Relaxed point defects in Bi3ScO6 (R-3)

Each is one defect in a periodic cell, named by the atoms that it adds and removes. Nearby atoms may have rearranged, and its site needn't be the most stable one. Unless it was free, the lattice is the bulk crystal's, which may come from another functional.

Ca in place of one Sc atom (Bi18CaO36Sc5, charge +1), loosely relaxed in r2SCAN:
60
Lattice="5.1096 -8.8501 0 -5.1096 -8.8501 0 0 0 -10.6471" pbc="T T T"
O -1.239 -13.162 -10.033
O 1.795 -12.178 -9.962
O -0.525 -10.041 -9.971
O 3.349 -8.701 -9.424
O -4.106 -7.477 -9.37
Bi 1.573 -4.017 -9.266
O 0.589 -1.505 -9.274
Bi 0.874 -8.227 -9.228
Bi -2.384 -5.49 -9.189
Sc -0.031 -11.802 -8.906
Bi 3.487 -10.727 -8.554
Bi -0.834 -15.309 -8.549
Bi -2.693 -9.266 -8.532
O 1.704 -6.081 -8.458
O -1.015 -7.231 -8.422
O -0.61 -4.389 -8.338
O 0.422 -13.525 -7.795
O -1.838 -11.421 -7.815
O 1.173 -10.41 -7.703
Sc 0.062 -5.966 -7.132
O 3.588 -10.09 -6.483
O -0.533 -15.727 -6.409
O -3.135 -9.286 -6.417
O 0.927 -7.706 -5.988
O 1.127 -4.665 -5.77
Bi 0.815 -14.089 -5.729
Bi -2.322 -11.346 -5.715
Bi 1.59 -9.838 -5.707
O -1.492 -5.8 -5.729
Ca 5.099 -8.853 -5.259
O -0.432 -10.215 -4.934
Bi 2.448 -6.341 -4.943
Bi -0.738 -3.645 -4.941
O -0.899 -13.136 -4.812
O 1.811 -11.75 -4.792
Bi -1.677 -7.753 -4.847
O 2.808 -8.74 -4.267
O 0.669 -1.962 -4.216
O -3.772 -7.302 -4.139
Sc 0.09 -11.778 -3.497
O 1.751 -6.408 -2.882
O -0.499 -4.199 -2.896
O -1.287 -7.225 -2.776
O 0.721 -13.326 -2.253
O -1.634 -11.576 -2.293
O 1.008 -10.426 -2.148
Bi 0.882 -2.353 -2.101
Bi 2.524 -8.48 -2.046
Bi -3.517 -6.897 -2.019
Sc 0.011 -5.914 -1.754
Bi -1.551 -13.719 -1.458
Bi 2.477 -12.194 -1.365
Bi -0.898 -9.509 -1.379
O -0.695 -16.147 -1.349
O 4.1 -10.245 -1.29
O -3.468 -9.061 -1.32
O 0.572 -7.699 -0.667
O 1.319 -4.601 -0.702
O -1.714 -5.432 -0.575
Sc 5.073 -8.845 -0.028

Ca in place of one Sc atom (Bi18CaO36Sc5, charge -1), loosely relaxed in r2SCAN:
60
Lattice="5.1096 -8.8501 0 -5.1096 -8.8501 0 0 0 -10.6471" pbc="T T T"
O -1.286 -13.098 -10.018
O 1.773 -12.257 -10.021
O -0.472 -10.038 -10.026
O -4.093 -7.498 -9.354
O 3.436 -8.649 -9.337
O 0.658 -1.544 -9.332
Bi 0.85 -8.218 -9.221
Bi -2.435 -5.482 -9.223
Bi 1.579 -4.001 -9.225
Sc 0 -11.797 -8.908
Bi -0.868 -15.35 -8.568
Bi 3.507 -10.774 -8.558
Bi -2.643 -9.269 -8.561
O -1.008 -7.254 -8.413
O 1.675 -6.089 -8.423
O -0.665 -4.357 -8.429
O 0.475 -13.53 -7.803
O -1.753 -11.357 -7.809
O 1.257 -10.5 -7.808
Sc -0.001 -5.899 -7.1
O -0.657 -15.783 -6.481
O 3.778 -10.385 -6.47
O -3.118 -9.236 -6.475
O 0.665 -7.427 -5.813
O -1.663 -5.714 -5.825
O 0.995 -4.551 -5.832
Bi 0.792 -14.109 -5.714
Bi -2.404 -11.334 -5.72
Bi 1.598 -9.956 -5.715
Ca 5.109 -8.849 -5.323
Bi -1.603 -7.741 -4.934
Bi 2.401 -6.363 -4.926
Bi -0.795 -3.591 -4.934
O -0.998 -13.15 -4.812
O 1.656 -11.986 -4.824
O -0.669 -10.272 -4.834
O 3.113 -8.465 -4.173
O -3.783 -7.314 -4.173
O 0.649 -1.917 -4.165
Sc -0.005 -11.799 -3.546
O -1.257 -7.194 -2.839
O 1.753 -6.341 -2.836
O -0.478 -4.167 -2.844
O 0.66 -13.34 -2.216
O -1.679 -11.608 -2.223
O 1.004 -10.442 -2.237
Bi 2.634 -8.429 -2.088
Bi -3.513 -6.922 -2.084
Bi 0.858 -2.348 -2.077
Sc -0.001 -5.898 -1.738
Bi -1.582 -13.695 -1.42
Bi 2.433 -12.216 -1.425
Bi -0.851 -9.479 -1.426
O -0.659 -16.159 -1.318
O 4.087 -10.203 -1.289
O -3.438 -9.048 -1.31
O 0.469 -7.659 -0.622
O -1.771 -5.437 -0.625
O 1.283 -4.594 -0.628
Sc -0.001 -0.001 0.001

Ca in place of one Sc atom (Bi18CaO36Sc5, atomic moments summing to 0.9 μB), loosely relaxed in r2SCAN:
60
Lattice="5.1096 -8.8501 0 -5.1096 -8.8501 0 0 0 -10.6471" pbc="T T T"
O -1.249 -13.143 -10.013
O 1.796 -12.219 -9.992
O -0.484 -10.032 -9.996
O 3.408 -8.67 -9.365
O -4.09 -7.471 -9.375
O 0.643 -1.515 -9.295
Bi 0.872 -8.213 -9.228
Bi -2.402 -5.496 -9.21
Bi 1.579 -4.004 -9.245
Sc -0.001 -11.797 -8.905
Bi -0.839 -15.32 -8.555
Bi 3.504 -10.758 -8.556
Bi -2.642 -9.273 -8.544
O -1.003 -7.235 -8.423
O 1.7 -6.075 -8.438
O -0.631 -4.355 -8.394
O 0.452 -13.523 -7.783
O -1.773 -11.367 -7.815
O 1.256 -10.47 -7.779
Sc 0.039 -5.921 -7.119
O 3.693 -10.285 -6.462
O -0.585 -15.75 -6.444
O -3.106 -9.256 -6.44
O 0.765 -7.508 -5.88
O -1.587 -5.752 -5.788
O 1.053 -4.607 -5.794
Bi 0.81 -14.104 -5.709
Bi -2.384 -11.342 -5.718
Bi 1.598 -9.91 -5.696
Ca -5.107 -8.852 -5.299
O -0.614 -10.287 -4.864
Bi -1.613 -7.754 -4.905
Bi 2.426 -6.359 -4.924
Bi -0.763 -3.626 -4.931
O -0.952 -13.158 -4.799
O 1.708 -11.915 -4.809
O 3.002 -8.573 -4.222
O -3.752 -7.312 -4.173
O 0.665 -1.943 -4.189
Sc 0.026 -11.8 -3.515
O -0.488 -4.189 -2.867
O -1.253 -7.22 -2.819
O 1.758 -6.371 -2.85
O 0.682 -13.346 -2.217
O -1.654 -11.604 -2.224
O 1.014 -10.443 -2.207
Bi 2.6 -8.447 -2.08
Bi -3.498 -6.922 -2.063
Bi 0.878 -2.358 -2.085
Sc 0.01 -5.91 -1.741
Bi -1.557 -13.712 -1.427
Bi 2.454 -12.208 -1.396
Bi -0.858 -9.493 -1.406
O -0.662 -16.167 -1.346
O 4.102 -10.233 -1.278
O -3.441 -9.063 -1.315
O 1.293 -4.591 -0.654
O 0.531 -7.679 -0.64
O -1.751 -5.451 -0.605
Sc 5.102 -8.847 -0.008
